Relaxed structures from a DFT study of N on an inner site of S in free-standing monolayer TiS3

They can include metastable forms and reference structures, such as a clean host or a free molecule. Learned potentials proposed many of the starting structures, and made any amorphous part.

A slab (NS143Ti48, charge +2, net moment 1 μB), relaxed in r2SCAN+rVV10:
192
Lattice="20.407 0 0 0 20.027 0 0 0 22" pbc="T T F"
S 16.828 1.519 8.11
S 16.771 3.497 8.063
S 13.545 1.485 8.226
S 13.525 3.508 8.225
S 0.017 6.49 8.238
S 3.415 6.484 8.249
S 13.616 6.482 8.249
S 13.598 8.514 8.25
S 16.999 8.508 8.238
S 0.019 11.49 8.248
S 10.221 11.491 8.249
S 13.622 11.491 8.248
S 17.024 11.489 8.249
S 0.019 13.522 8.249
S 3.419 13.52 8.249
S 6.819 13.522 8.25
S 10.22 13.523 8.248
S 13.622 13.523 8.248
S 17.025 13.521 8.247
S 0.001 16.489 8.233
S 3.409 16.49 8.243
S 6.802 16.499 8.25
S 10.198 16.5 8.25
S 13.597 16.502 8.244
S 16.996 16.502 8.23
S 0.015 18.521 8.226
S 3.415 18.523 8.235
S 10.207 18.532 8.249
S 13.61 18.534 8.244
S 17.018 18.534 8.24
S 3.325 1.481 8.303
S 6.753 1.479 8.251
S 10.159 1.48 8.252
S 20.327 1.479 8.303
S 3.305 3.505 8.306
S 6.745 3.511 8.25
S 10.151 3.509 8.254
S 20.314 3.501 8.337
S 6.81 6.482 8.256
S 10.209 6.483 8.251
S 17.026 6.476 8.258
S 0 8.523 8.251
S 3.401 8.517 8.251
S 6.797 8.514 8.254
S 10.196 8.515 8.253
S 3.42 11.488 8.251
S 6.82 11.49 8.25
S 6.809 18.531 8.251
Ti 5.036 2.495 9.748
Ti 15.265 2.501 9.732
Ti 1.707 7.505 9.743
Ti 11.904 7.498 9.746
Ti 15.309 7.497 9.744
Ti 18.714 7.506 9.739
Ti 1.72 12.506 9.746
Ti 5.121 12.506 9.747
Ti 8.522 12.507 9.746
Ti 11.923 12.508 9.744
Ti 15.324 12.507 9.744
Ti 18.726 12.506 9.744
Ti 1.708 17.503 9.729
Ti 5.104 17.513 9.745
Ti 8.503 17.516 9.747
Ti 11.903 17.518 9.743
Ti 15.307 17.519 9.737
Ti 18.712 17.506 9.724
Ti 8.442 2.494 9.753
Ti 11.845 2.493 9.762
Ti 5.102 7.5 9.751
Ti 8.502 7.499 9.75
Ti 1.572 2.476 9.923
Ti 19.062 2.472 10.17
S 15.288 -0.002 10.635
S 15.291 4.994 10.642
S 18.688 4.994 10.649
S 15.318 10.002 10.648
S 18.72 10.003 10.649
S 1.714 15.01 10.646
S 11.916 15.013 10.648
S 15.317 15.014 10.644
S 18.72 15.014 10.643
S 1.705 19.989 10.636
S 11.881 20.022 10.65
S 18.671 20.008 10.625
S 1.688 5.014 10.66
S 5.077 4.997 10.661
S 8.477 4.994 10.658
S 11.881 4.994 10.652
S 1.714 10.005 10.652
S 5.115 10.004 10.654
S 8.514 10.003 10.653
S 11.916 10.002 10.65
S 5.116 15.01 10.651
S 8.515 15.012 10.651
S 5.082 20.016 10.655
S 8.479 20.021 10.656
N 0.092 2.43 11.237
S 6.761 2.494 11.521
S 10.159 2.494 11.521
S 13.572 2.495 11.504
S 16.977 2.499 11.498
S 0.001 7.497 11.509
S 3.401 7.504 11.518
S 6.802 7.5 11.518
S 10.203 7.499 11.515
S 13.605 7.497 11.51
S 17.01 7.499 11.51
S 0.016 12.509 11.513
S 3.417 12.508 11.513
S 6.819 12.507 11.512
S 10.22 12.508 11.511
S 13.621 12.508 11.509
S 17.023 12.509 11.51
S 0.001 17.527 11.49
S 3.401 17.51 11.509
S 6.802 17.514 11.514
S 10.204 17.516 11.512
S 13.607 17.519 11.506
S 17.01 17.519 11.5
S 3.39 2.493 11.552
Ti 20.394 0.033 12.326
Ti 16.982 0.008 12.411
Ti 3.382 5 12.434
Ti 6.777 4.997 12.428
Ti 10.18 4.995 12.423
Ti 13.584 4.994 12.413
Ti 16.981 4.989 12.421
Ti 20.389 5.011 12.367
Ti 0.014 10.006 12.418
Ti 3.416 10.007 12.42
Ti 6.816 10.005 12.421
Ti 10.218 10.003 12.418
Ti 13.619 10.003 12.415
Ti 17.019 10.003 12.414
Ti 0.015 15.017 12.41
Ti 3.416 15.011 12.415
Ti 6.817 15.01 12.418
Ti 10.218 15.012 12.416
Ti 13.619 15.014 12.412
Ti 17.02 15.018 12.409
Ti 3.385 20.019 12.426
Ti 6.778 20.016 12.425
Ti 10.181 20.017 12.422
Ti 13.587 20.021 12.41
S 1.654 1.043 13.849
S 18.711 1.054 13.841
S 5.078 0.999 13.932
S 8.482 1.005 13.919
S 11.889 1.008 13.91
S 15.29 1.01 13.911
S 1.645 3.959 13.858
S 5.071 3.99 13.937
S 8.48 3.982 13.923
S 11.888 3.979 13.914
S 15.292 3.981 13.917
S 18.716 3.957 13.862
S 1.663 5.991 13.926
S 5.082 6.022 13.922
S 8.483 6.014 13.919
S 11.886 6.011 13.912
S 15.283 6.014 13.907
S 18.694 5.989 13.909
S 1.715 8.985 13.909
S 5.116 8.992 13.919
S 8.518 8.989 13.916
S 11.921 8.988 13.913
S 15.322 8.989 13.913
S 18.722 8.986 13.91
S 1.711 11.017 13.92
S 5.115 11.024 13.915
S 8.516 11.021 13.915
S 11.917 11.02 13.912
S 15.317 11.021 13.909
S 18.715 11.018 13.913
S 1.709 14.007 13.914
S 5.112 13.994 13.912
S 8.516 13.995 13.913
S 11.919 13.997 13.91
S 15.319 13.999 13.905
S 18.718 14.01 13.911
S 1.716 16.039 13.902
S 5.116 16.026 13.914
S 8.519 16.026 13.914
S 11.92 16.029 13.911
S 15.321 16.031 13.908
S 18.722 16.043 13.899
S 1.645 19.038 13.891
S 5.074 18.993 13.918
S 8.482 18.999 13.918
S 11.89 19.003 13.91
S 15.294 19.004 13.9
S 18.717 19.05 13.878

A slab (NS143Ti48, charge +1), relaxed in r2SCAN+rVV10:
192
Lattice="20.407 0 0 0 20.027 0 0 0 22" pbc="T T F"
S 3.768 1.505 8.051
S 3.746 3.475 8.078
S 6.797 1.496 8.188
S 13.583 1.476 8.241
S 0.077 3.523 8.245
S 6.791 3.493 8.194
S 13.568 3.509 8.24
S 3.398 6.491 8.237
S 13.601 6.488 8.241
S 16.997 6.505 8.211
S 20.405 6.5 8.217
S 0.003 8.534 8.211
S 3.425 8.523 8.221
S 6.815 8.515 8.244
S 10.204 8.518 8.249
S 13.595 8.522 8.24
S 16.989 8.539 8.227
S 0.01 11.497 8.249
S 3.41 11.502 8.245
S 6.811 11.496 8.248
S 10.213 11.494 8.249
S 13.615 11.495 8.249
S 17.017 11.501 8.245
S 0.01 13.529 8.247
S 10.212 13.527 8.25
S 13.612 13.529 8.249
S 3.404 16.519 8.244
S 10.143 1.482 8.257
S 17.057 1.483 8.295
S 10.137 3.507 8.256
S 17.019 3.511 8.272
S 6.805 6.483 8.254
S 10.205 6.485 8.251
S 3.413 13.535 8.255
S 6.813 13.53 8.252
S 17.014 13.534 8.252
S 0.001 16.494 8.264
S 6.804 16.509 8.255
S 10.206 16.501 8.258
S 13.609 16.5 8.256
S 17.012 16.5 8.257
S 0 18.528 8.253
S 6.797 18.541 8.273
S 10.203 18.534 8.26
S 13.605 18.533 8.256
S 17.005 18.534 8.254
S 3.386 18.551 8.288
S 0.053 1.501 8.356
Ti 15.305 2.496 9.732
Ti 1.698 7.524 9.715
Ti 5.103 7.509 9.742
Ti 11.907 7.503 9.746
Ti 15.303 7.509 9.732
Ti 18.697 7.521 9.709
Ti 1.71 12.511 9.747
Ti 5.112 12.511 9.749
Ti 8.514 12.51 9.748
Ti 11.915 12.51 9.748
Ti 15.315 12.511 9.748
Ti 18.716 12.511 9.747
Ti 8.509 2.496 9.832
Ti 11.903 2.495 9.764
Ti 8.509 7.504 9.751
Ti 1.693 17.506 9.759
Ti 5.099 17.513 9.763
Ti 8.507 17.514 9.76
Ti 11.909 17.516 9.755
Ti 15.309 17.516 9.753
Ti 18.703 17.514 9.755
Ti 5.066 2.489 9.855
Ti 18.75 2.563 9.88
Ti 1.271 2.56 10.182
S 1.762 5.008 10.59
S 11.896 4.989 10.643
S 15.294 4.997 10.624
S 18.667 5.043 10.582
S 1.71 10.001 10.631
S 5.111 10.001 10.638
S 8.51 10.002 10.643
S 11.91 10.004 10.642
S 15.31 10.007 10.637
S 18.715 10.003 10.631
S 5.108 15.017 10.649
S 8.509 15.017 10.649
S 11.911 15.016 10.648
S 15.312 15.013 10.648
S 15.309 20.023 10.643
S 1.697 0.015 10.669
S 8.498 0.006 10.666
S 11.9 0.002 10.65
S 5.115 4.991 10.652
S 8.498 4.984 10.658
S 1.708 15.011 10.65
S 18.715 15.008 10.652
S 5.103 20.022 10.671
S 18.725 20.006 10.662
N 20.257 2.7 11.222
S 3.37 2.49 11.539
S 10.21 2.496 11.549
S 13.6 2.496 11.518
S 16.975 2.499 11.529
S 0.005 7.48 11.472
S 3.402 7.497 11.501
S 6.805 7.497 11.516
S 10.208 7.498 11.519
S 13.609 7.5 11.51
S 17.009 7.506 11.496
S 0.01 12.501 11.517
S 3.41 12.504 11.516
S 6.811 12.509 11.516
S 10.212 12.51 11.517
S 13.613 12.509 11.516
S 17.016 12.505 11.516
S 0.004 17.498 11.531
S 3.401 17.517 11.53
S 6.806 17.521 11.529
S 10.208 17.522 11.527
S 13.609 17.52 11.523
S 17.009 17.513 11.526
S 6.803 2.495 11.555
Ti 20.391 4.904 12.26
Ti 3.4 4.984 12.422
Ti 6.8 5.005 12.437
Ti 10.209 5.005 12.43
Ti 13.61 5.002 12.41
Ti 16.998 4.995 12.392
Ti 0.008 9.989 12.399
Ti 3.409 9.996 12.404
Ti 6.811 10.006 12.411
Ti 10.213 10.007 12.412
Ti 13.614 10.005 12.409
Ti 17.013 9.997 12.403
Ti 0.007 14.994 12.422
Ti 3.409 15.003 12.419
Ti 6.811 15.009 12.419
Ti 10.213 15.013 12.418
Ti 13.612 15.012 12.417
Ti 17.011 15.004 12.418
Ti 20.403 19.929 12.389
Ti 3.399 20.009 12.446
Ti 6.804 20.016 12.445
Ti 10.21 20.02 12.434
Ti 13.61 20.023 12.419
Ti 17.004 20.007 12.416
S 18.749 1.015 13.84
S 1.67 3.918 13.83
S 18.722 3.931 13.815
S 1.633 5.95 13.84
S 18.75 5.963 13.835
S 1.649 0.999 13.883
S 5.081 0.999 13.944
S 8.502 1.005 13.942
S 11.915 1.008 13.929
S 15.327 1.002 13.926
S 5.098 3.985 13.93
S 8.507 3.99 13.932
S 11.912 3.988 13.918
S 15.31 3.987 13.908
S 5.076 6.019 13.92
S 8.5 6.023 13.925
S 11.912 6.022 13.913
S 15.319 6.021 13.896
S 1.71 8.961 13.89
S 5.112 8.985 13.905
S 8.511 8.99 13.91
S 11.913 8.99 13.91
S 15.313 8.985 13.906
S 18.715 8.965 13.892
S 1.703 10.994 13.908
S 5.102 11.017 13.905
S 8.508 11.023 13.91
S 11.913 11.023 13.909
S 15.317 11.018 13.904
S 18.717 10.998 13.904
S 1.712 13.979 13.917
S 5.113 13.987 13.915
S 8.513 13.992 13.914
S 11.91 13.993 13.913
S 15.308 13.988 13.913
S 18.709 13.987 13.924
S 1.704 16.012 13.92
S 5.105 16.02 13.919
S 8.508 16.025 13.919
S 11.912 16.027 13.919
S 15.316 16.021 13.921
S 18.716 16.021 13.911
S 1.707 18.992 13.943
S 5.112 18.992 13.936
S 8.512 18.998 13.928
S 11.909 19.001 13.916
S 15.295 18.995 13.908
S 18.693 19.01 13.949

A slab (NS143Ti48, charge +1), relaxed in r2SCAN+rVV10:
192
Lattice="20.407 0 0 0 20.027 0 0 0 22" pbc="T T F"
S 4.034 1.515 7.989
S 4.047 3.478 7.989
S 6.836 1.503 8.207
S 6.83 3.482 8.199
S 10.154 1.482 8.343
S 13.592 1.475 8.313
S 0.082 3.527 8.324
S 10.149 3.506 8.34
S 13.581 3.511 8.311
S 17.018 3.514 8.334
S 3.379 6.474 8.307
S 6.795 6.475 8.318
S 10.196 6.486 8.31
S 13.59 6.489 8.304
S 16.983 6.507 8.272
S 20.386 6.5 8.273
S 0 8.533 8.27
S 3.422 8.507 8.269
S 6.813 8.507 8.296
S 10.203 8.519 8.31
S 13.592 8.523 8.3
S 16.985 8.541 8.286
S 3.395 11.5 8.297
S 6.798 11.494 8.302
S 10.201 11.494 8.304
S 13.602 11.496 8.305
S 17.003 11.501 8.301
S 20.402 11.496 8.304
S 3.399 13.534 8.308
S 6.8 13.528 8.303
S 10.201 13.527 8.305
S 13.601 13.529 8.306
S 17.002 13.534 8.31
S 20.403 13.529 8.303
S 3.401 16.535 8.291
S 6.802 16.512 8.31
S 10.204 16.499 8.317
S 13.605 16.499 8.314
S 17.006 16.499 8.315
S 20.403 16.494 8.322
S 6.791 18.544 8.332
S 10.199 18.532 8.317
S 13.6 18.532 8.318
S 16.998 18.534 8.316
S 20.396 18.528 8.31
S 0.047 1.5 8.439
S 17.052 1.482 8.358
S 3.372 18.568 8.357
Ti 11.949 2.494 9.839
Ti 15.325 2.496 9.799
Ti 1.689 7.518 9.773
Ti 5.096 7.503 9.799
Ti 8.504 7.505 9.809
Ti 11.903 7.506 9.808
Ti 15.298 7.513 9.794
Ti 18.689 7.524 9.769
Ti 1.696 12.51 9.801
Ti 5.098 12.51 9.8
Ti 8.5 12.51 9.802
Ti 11.902 12.51 9.804
Ti 15.302 12.511 9.805
Ti 18.702 12.51 9.804
Ti 1.686 17.509 9.816
Ti 5.094 17.518 9.818
Ti 8.505 17.512 9.817
Ti 11.907 17.512 9.815
Ti 15.305 17.513 9.814
Ti 18.697 17.511 9.814
Ti 5.118 2.493 9.935
Ti 18.748 2.569 9.931
Ti 8.602 2.496 9.954
Ti 1.249 2.561 10.261
S 1.761 5.001 10.639
S 18.657 5.048 10.643
S 1.693 0.019 10.723
S 5.114 0.004 10.724
S 8.506 0.001 10.728
S 5.127 4.984 10.706
S 8.505 4.988 10.722
S 11.899 4.995 10.712
S 15.293 5.001 10.69
S 1.697 9.999 10.684
S 5.099 9.999 10.689
S 8.499 10.002 10.697
S 11.899 10.006 10.7
S 15.298 10.008 10.696
S 18.702 10.005 10.688
S 1.697 15.012 10.703
S 5.097 15.018 10.7
S 8.5 15.017 10.702
S 11.902 15.014 10.706
S 15.302 15.012 10.707
S 18.704 15.007 10.708
S 11.904 20.023 10.717
S 15.309 20.02 10.708
S 18.72 20.004 10.723
N 20.238 2.71 11.295
S 20.402 7.481 11.531
S 3.384 2.489 11.568
S 6.838 2.494 11.618
S 10.248 2.495 11.64
S 13.609 2.495 11.593
S 16.977 2.5 11.597
S 3.395 7.493 11.557
S 6.798 7.496 11.574
S 10.201 7.5 11.58
S 13.603 7.503 11.573
S 17 7.51 11.558
S -0.001 12.501 11.573
S 3.398 12.504 11.569
S 6.798 12.508 11.569
S 10.199 12.51 11.572
S 13.601 12.51 11.574
S 17.004 12.506 11.574
S 3.395 17.521 11.584
S 6.801 17.522 11.585
S 10.203 17.519 11.586
S 13.604 17.517 11.585
S 17.003 17.51 11.587
S 20.404 17.494 11.59
Ti 20.387 4.906 12.315
Ti 20.401 19.92 12.445
Ti 3.4 4.982 12.467
Ti 6.803 5.009 12.498
Ti 10.215 5.018 12.498
Ti 13.616 5.011 12.477
Ti 17 5 12.457
Ti 3.396 9.993 12.457
Ti 6.797 10.006 12.464
Ti 10.201 10.01 12.469
Ti 13.602 10.009 12.469
Ti 17.002 10 12.462
Ti 20.403 9.988 12.455
Ti 3.398 15.003 12.471
Ti 6.799 15.008 12.471
Ti 10.202 15.008 12.474
Ti 13.603 15.007 12.476
Ti 17.002 15.002 12.477
Ti 20.404 14.992 12.478
Ti 3.401 20.011 12.493
Ti 6.809 20.012 12.505
Ti 10.218 20.006 12.503
Ti 13.617 20.014 12.485
Ti 17.006 20.002 12.48
S 1.652 1.001 13.93
S 18.755 1.01 13.9
S 1.673 3.916 13.88
S 18.726 3.935 13.875
S 1.639 5.948 13.887
S 18.755 5.967 13.897
S 1.698 8.96 13.947
S 5.083 1.001 13.995
S 8.508 0.999 14.005
S 11.921 0.998 13.998
S 15.331 0.997 13.991
S 5.099 3.982 13.981
S 8.511 3.996 13.996
S 11.915 3.998 13.988
S 15.312 3.993 13.976
S 5.074 6.016 13.973
S 8.501 6.029 13.991
S 11.917 6.032 13.981
S 15.323 6.027 13.964
S 5.099 8.983 13.959
S 8.498 8.992 13.964
S 11.898 8.994 13.968
S 15.3 8.989 13.965
S 18.702 8.966 13.95
S 1.694 10.994 13.961
S 5.09 11.016 13.958
S 8.494 11.025 13.965
S 11.901 11.027 13.968
S 15.307 11.021 13.964
S 18.709 11 13.962
S 1.704 13.979 13.971
S 5.102 13.987 13.967
S 8.5 13.99 13.968
S 11.899 13.99 13.972
S 15.299 13.986 13.973
S 18.701 13.984 13.981
S 1.695 16.012 13.974
S 5.095 16.02 13.971
S 8.496 16.022 13.972
S 11.9 16.022 13.976
S 15.305 16.019 13.979
S 18.706 16.018 13.969
S 1.716 18.995 13.996
S 5.112 18.994 13.987
S 8.513 18.992 13.994
S 11.914 18.991 13.984
S 15.299 18.99 13.976
S 18.696 19.005 14.011

A slab (NS143Ti48, charge +1), relaxed in r2SCAN+rVV10:
192
Lattice="20.407 0 0 0 20.027 0 0 0 22" pbc="T T F"
S 4.031 1.517 8.001
S 4.049 3.48 7.993
S 6.833 1.504 8.216
S 6.83 3.483 8.205
S 10.155 1.482 8.347
S 13.59 1.477 8.314
S 10.149 3.507 8.348
S 13.583 3.512 8.317
S 3.38 6.46 8.338
S 6.797 6.471 8.334
S 10.201 6.484 8.319
S 13.599 6.486 8.317
S 16.995 6.492 8.3
S 20.397 6.492 8.295
S 3.411 8.493 8.288
S 6.807 8.503 8.308
S 10.204 8.517 8.32
S 13.6 8.519 8.314
S 16.997 8.526 8.308
S 20.404 8.525 8.305
S 3.398 11.491 8.31
S 6.8 11.489 8.311
S 10.202 11.491 8.311
S 13.604 11.491 8.313
S 17.005 11.491 8.313
S 20.404 11.491 8.311
S 3.397 13.525 8.31
S 6.799 13.523 8.308
S 10.202 13.524 8.312
S 13.602 13.524 8.314
S 17.003 13.524 8.313
S 20.403 13.523 8.311
S 0 16.489 8.304
S 3.413 16.523 8.286
S 6.808 16.509 8.311
S 10.205 16.498 8.319
S 13.601 16.495 8.313
S 16.999 16.488 8.307
S 6.794 18.541 8.33
S 10.198 18.531 8.321
S 13.594 18.529 8.318
S 16.989 18.522 8.299
S 20.391 18.522 8.292
S 3.377 18.556 8.337
S 0.071 1.478 8.388
S 17.041 1.478 8.35
S 0.058 3.508 8.392
S 17.03 3.51 8.351
Ti 11.95 2.493 9.844
Ti 15.326 2.493 9.802
Ti 1.689 7.508 9.802
Ti 5.097 7.5 9.816
Ti 8.506 7.504 9.82
Ti 11.907 7.504 9.818
Ti 15.304 7.506 9.81
Ti 18.696 7.509 9.799
Ti 1.696 12.507 9.809
Ti 5.098 12.507 9.807
Ti 8.501 12.507 9.809
Ti 11.903 12.507 9.811
Ti 15.304 12.507 9.812
Ti 18.704 12.507 9.812
Ti 1.688 17.507 9.8
Ti 5.096 17.516 9.815
Ti 8.505 17.511 9.819
Ti 11.906 17.509 9.818
Ti 15.303 17.508 9.81
Ti 18.695 17.506 9.797
Ti 5.121 2.496 9.942
Ti 18.75 2.491 9.94
Ti 8.604 2.494 9.96
Ti 1.25 2.492 10.27
S 1.729 0.007 10.684
S 5.122 0.005 10.721
S 8.507 0 10.731
S 1.728 4.98 10.686
S 5.122 4.984 10.723
S 8.507 4.987 10.731
S 11.904 4.993 10.72
S 15.303 4.997 10.704
S 18.693 5.021 10.689
S 1.698 9.999 10.701
S 5.099 9.997 10.701
S 8.501 10 10.707
S 11.902 10.003 10.71
S 15.302 10.004 10.708
S 18.705 10.003 10.706
S 1.697 15.017 10.7
S 5.098 15.017 10.701
S 8.5 15.014 10.706
S 11.902 15.011 10.71
S 15.301 15.009 10.708
S 18.704 15.011 10.705
S 11.903 20.021 10.72
S 15.302 20.016 10.704
S 18.69 19.991 10.686
N 20.237 2.486 11.311
S 3.388 2.495 11.577
S 6.84 2.495 11.625
S 10.25 2.493 11.646
S 13.61 2.493 11.598
S 16.973 2.493 11.602
S -0.002 7.49 11.567
S 3.396 7.492 11.578
S 6.802 7.494 11.587
S 10.204 7.498 11.59
S 13.605 7.5 11.585
S 17.004 7.504 11.579
S -0.001 12.508 11.581
S 3.398 12.508 11.576
S 6.798 12.507 11.576
S 10.2 12.507 11.579
S 13.602 12.507 11.581
S 17.006 12.507 11.582
S 3.396 17.523 11.576
S 6.801 17.521 11.586
S 10.203 17.516 11.59
S 13.605 17.514 11.585
S 17.003 17.51 11.578
S 20.405 17.526 11.565
Ti 20.397 0.003 12.384
Ti 20.398 4.991 12.388
Ti 3.403 4.992 12.487
Ti 6.808 5.006 12.509
Ti 10.219 5.013 12.506
Ti 13.619 5.005 12.487
Ti 17.005 5.004 12.473
Ti 3.397 10.002 12.471
Ti 6.799 10.006 12.474
Ti 10.202 10.008 12.479
Ti 13.604 10.008 12.48
Ti 17.004 10.005 12.476
Ti 20.404 10.003 12.474
Ti 3.397 15.014 12.471
Ti 6.799 15.009 12.474
Ti 10.202 15.006 12.478
Ti 13.604 15.006 12.479
Ti 17.004 15.01 12.476
Ti 20.404 15.013 12.473
Ti 3.403 20.024 12.486
Ti 6.807 20.008 12.508
Ti 10.218 20 12.506
Ti 13.619 20.008 12.486
Ti 17.005 20.01 12.473
S 1.667 1.042 13.911
S 18.741 1.038 13.891
S 1.666 3.95 13.914
S 18.742 3.951 13.89
S 1.677 5.983 13.948
S 1.673 19.036 13.945
S 5.095 1.004 13.995
S 8.513 0.995 14.006
S 11.921 0.993 13.999
S 15.323 0.996 13.989
S 5.094 3.984 13.995
S 8.512 3.992 14.007
S 11.92 3.994 13.999
S 15.323 3.991 13.99
S 5.095 6.019 13.988
S 8.51 6.026 13.999
S 11.919 6.027 13.989
S 15.315 6.025 13.975
S 18.731 5.984 13.961
S 1.698 8.981 13.969
S 5.098 8.989 13.972
S 8.498 8.992 13.975
S 11.9 8.993 13.979
S 15.303 8.992 13.979
S 18.705 8.979 13.967
S 1.7 11.014 13.973
S 5.097 11.021 13.97
S 8.499 11.025 13.973
S 11.902 11.025 13.977
S 15.305 11.025 13.975
S 18.707 11.013 13.979
S 1.698 14.003 13.973
S 5.096 13.994 13.969
S 8.497 13.99 13.973
S 11.901 13.989 13.977
S 15.304 13.99 13.975
S 18.706 14.002 13.977
S 1.699 16.037 13.967
S 5.098 16.026 13.971
S 8.498 16.022 13.975
S 11.901 16.021 13.979
S 15.303 16.023 13.979
S 18.705 16.036 13.967
S 5.092 18.996 13.986
S 8.507 18.988 13.999
S 11.917 18.986 13.989
S 15.315 18.989 13.975
S 18.731 19.032 13.956

A slab (NS143Ti48, charge +1, net moment 2 μB), relaxed in r2SCAN+rVV10:
192
Lattice="20.407 0 0 0 20.027 0 0 0 22" pbc="T T F"
S -0.001 8.54 8.049
S 20.405 1.44 8.094
S 3.372 1.471 8.14
S 6.79 1.477 8.13
S 10.202 1.477 8.13
S 13.612 1.476 8.131
S 17.03 1.471 8.139
S 0 3.469 8.093
S 6.771 3.51 8.129
S 10.203 3.51 8.123
S 13.636 3.509 8.128
S 3.365 6.493 8.147
S 6.785 6.478 8.134
S 10.203 6.48 8.127
S 13.621 6.477 8.136
S 17.041 6.493 8.147
S 3.417 8.525 8.13
S 6.803 8.511 8.138
S 10.204 8.513 8.136
S 13.605 8.51 8.138
S 16.99 8.525 8.133
S 0 11.495 8.143
S 3.398 11.5 8.12
S 6.801 11.486 8.127
S 10.203 11.485 8.127
S 13.606 11.486 8.128
S 17.008 11.5 8.12
S 0 13.527 8.094
S 3.415 13.534 8.12
S 6.81 13.52 8.127
S 10.204 13.518 8.131
S 13.597 13.519 8.128
S 16.992 13.533 8.121
S -0.001 16.48 8.123
S 3.406 16.494 8.114
S 6.804 16.495 8.124
S 10.202 16.495 8.126
S 13.601 16.495 8.124
S 16.999 16.494 8.114
S 0 18.512 8.094
S 3.408 18.528 8.112
S 6.806 18.528 8.123
S 10.203 18.529 8.126
S 13.601 18.528 8.122
S 16.999 18.527 8.112
S 3.332 3.499 8.198
S 17.075 3.499 8.198
S -0.001 6.51 8.179
Ti 5.077 2.485 9.629
Ti 8.494 2.497 9.621
Ti 11.912 2.497 9.621
Ti 15.328 2.485 9.629
Ti 5.086 7.498 9.636
Ti 8.498 7.493 9.628
Ti 11.908 7.493 9.628
Ti 15.32 7.497 9.637
Ti 1.67 7.581 9.639
Ti 18.736 7.58 9.64
Ti 1.704 12.53 9.615
Ti 5.104 12.508 9.624
Ti 8.504 12.5 9.627
Ti 11.903 12.5 9.628
Ti 15.303 12.507 9.624
Ti 18.703 12.529 9.615
Ti 1.703 17.509 9.605
Ti 5.103 17.512 9.619
Ti 8.503 17.512 9.624
Ti 11.903 17.512 9.623
Ti 15.303 17.512 9.619
Ti 18.703 17.509 9.606
Ti 1.612 2.448 9.687
Ti 18.793 2.448 9.687
S 1.667 4.966 10.539
S 5.074 4.989 10.54
S 8.498 4.991 10.523
S 11.907 4.991 10.524
S 15.332 4.988 10.541
S 18.738 4.967 10.539
S 1.714 10.044 10.511
S 5.104 10.004 10.528
S 8.503 9.997 10.53
S 11.904 9.997 10.53
S 15.303 10.003 10.529
S 18.692 10.043 10.512
S 1.702 15.022 10.516
S 5.105 15.011 10.521
S 8.504 15.008 10.525
S 11.903 15.007 10.525
S 15.301 15.011 10.522
S 18.704 15.021 10.516
S 1.705 20 10.498
S 5.099 20.013 10.521
S 8.499 20.017 10.524
S 11.906 20.017 10.524
S 15.307 20.012 10.521
S 18.701 20 10.498
N -0.002 2.399 11.051
S 3.385 2.474 11.406
S 6.792 2.491 11.391
S 10.202 2.491 11.386
S 13.612 2.491 11.391
S 17.019 2.473 11.406
S 3.385 7.5 11.399
S 6.798 7.49 11.396
S 10.203 7.489 11.394
S 13.609 7.49 11.397
S 17.023 7.499 11.4
S 0.001 7.638 11.367
S 0 12.535 11.381
S 3.4 12.516 11.387
S 6.802 12.505 11.392
S 10.203 12.502 11.394
S 13.605 12.505 11.392
S 17.006 12.516 11.388
S 0 17.524 11.371
S 3.4 17.513 11.382
S 6.801 17.513 11.388
S 10.203 17.513 11.39
S 13.604 17.513 11.388
S 17.006 17.513 11.382
Ti -0.002 4 11.872
Ti -0.001 0.009 12.201
Ti 3.371 4.98 12.318
Ti 6.793 4.984 12.281
Ti 10.203 4.985 12.287
Ti 13.613 4.984 12.282
Ti 17.035 4.979 12.321
Ti 0 10.041 12.269
Ti 3.396 10.01 12.293
Ti 6.799 9.998 12.295
Ti 10.204 9.995 12.295
Ti 13.608 9.997 12.296
Ti 17.011 10.01 12.294
Ti 0 15.022 12.284
Ti 3.402 15.017 12.285
Ti 6.803 15.009 12.29
Ti 10.203 15.006 12.291
Ti 13.604 15.008 12.29
Ti 17.004 15.017 12.285
Ti 3.4 20.018 12.285
Ti 6.799 20.013 12.29
Ti 10.203 20.014 12.288
Ti 13.607 20.013 12.29
Ti 17.005 20.018 12.285
S 1.681 1.036 13.731
S 18.724 1.032 13.735
S 5.099 1.004 13.787
S 8.503 1.004 13.785
S 11.903 1.004 13.785
S 15.306 1.003 13.786
S 1.635 3.978 13.829
S 5.051 3.984 13.824
S 8.484 3.973 13.796
S 11.922 3.973 13.796
S 15.353 3.983 13.825
S 18.772 3.97 13.824
S 5.139 6.008 13.8
S 8.506 6.004 13.784
S 11.896 6.004 13.785
S 15.264 6.008 13.801
S 1.678 8.982 13.751
S 5.086 8.989 13.794
S 8.498 8.982 13.796
S 11.909 8.982 13.796
S 15.321 8.988 13.796
S 18.729 8.98 13.751
S 1.712 11.017 13.804
S 5.109 11.022 13.788
S 8.505 11.015 13.79
S 11.902 11.015 13.79
S 15.297 11.021 13.789
S 18.695 11.015 13.806
S 1.697 14.004 13.78
S 5.096 13.996 13.785
S 8.5 13.992 13.79
S 11.905 13.991 13.79
S 15.31 13.996 13.786
S 18.709 14.002 13.778
S 1.703 16.038 13.783
S 5.105 16.029 13.786
S 8.504 16.025 13.788
S 11.903 16.025 13.788
S 15.302 16.029 13.786
S 18.704 16.036 13.785
S 1.665 19.031 13.755
S 5.087 18.997 13.787
S 8.498 18.998 13.788
S 11.906 18.997 13.788
S 15.318 18.997 13.787
S 18.741 19.027 13.752
S 1.854 5.978 13.949
S 18.559 5.971 13.951
